Relaxed point defects in NbIrNi2 (Pmmn)

Each is one defect in a periodic cell, named by the atoms that it adds and removes. Nearby atoms may have rearranged, and its site needn't be the most stable one. Unless it was free, the lattice is the bulk crystal's, which may come from another functional.

One Nb vacancy (Ir16Nb15Ni32), relaxed in r2SCAN:
63
Lattice="5.3088 -8.5311 0 -5.3088 -8.5311 0 -5.3088 0 -9.2349" pbc="T T T"
Ni -5.289 -15.996 -8.492
Ni -5.285 -11.759 -8.511
Ni -2.679 -11.759 -8.511
Ni -7.987 -11.701 -8.511
Ni -7.983 -7.465 -8.492
Ni -5.293 -7.465 -8.521
Ni -2.67 -7.465 -8.521
Ni -5.285 -3.17 -8.511
Ir -3.982 -9.605 -7.769
Ir -3.982 -5.324 -7.769
Ir -3.982 -13.91 -7.725
Nb -6.637 -9.598 -7.66
Nb -1.326 -9.598 -7.66
Nb -6.637 -5.331 -7.66
Nb -1.326 -5.331 -7.66
Ir -3.982 -1.019 -7.725
Nb -3.982 -11.778 -6.188
Nb -3.982 -7.465 -6.19
Nb -3.982 -3.152 -6.188
Ir -6.636 -11.73 -6.059
Ir -1.327 -11.73 -6.059
Ir -6.694 -7.465 -6.085
Ir -1.269 -7.465 -6.085
Ni -2.652 -13.888 -5.349
Ni -5.315 -9.593 -5.34
Ni -2.648 -9.593 -5.34
Ni -0.002 -9.573 -5.349
Ni -0.002 -5.357 -5.349
Ni -5.315 -5.336 -5.34
Ni -2.648 -5.336 -5.34
Ni -2.652 -1.042 -5.349
Ni -2.665 -15.996 -3.911
Ni -5.299 -11.739 -3.888
Ni -2.664 -11.739 -3.888
Ni 0.01 -11.722 -3.888
Ni -5.299 -7.465 -3.899
Ni -2.664 -7.465 -3.899
Ni 0.011 -7.465 -3.911
Ni -2.664 -3.19 -3.888
Ir -3.982 -9.602 -3.162
Ir 1.327 -9.579 -3.184
Ir 1.327 -5.35 -3.184
Ir -3.982 -5.328 -3.162
Nb -1.327 -13.872 -3.051
Nb -1.328 -9.588 -3.051
Nb -1.328 -5.341 -3.051
Nb -1.327 -1.057 -3.051
Nb -3.982 -11.737 -1.573
Nb 1.327 -11.723 -1.573
Nb -3.982 -7.465 -1.569
Nb 1.327 -7.465 -1.582
Ir -1.327 -11.73 -1.455
Ir -1.327 -3.199 -1.455
Ir -1.318 -15.996 -1.439
Ir -1.337 -7.465 -1.439
Ni 0.001 -13.86 -0.721
Ni -2.655 -9.6 -0.721
Ni -0.008 -9.602 -0.721
Ni 2.662 -9.602 -0.721
Ni -2.655 -5.329 -0.721
Ni -0.008 -5.328 -0.721
Ni 2.662 -5.328 -0.721
Ni 0.001 -1.069 -0.721
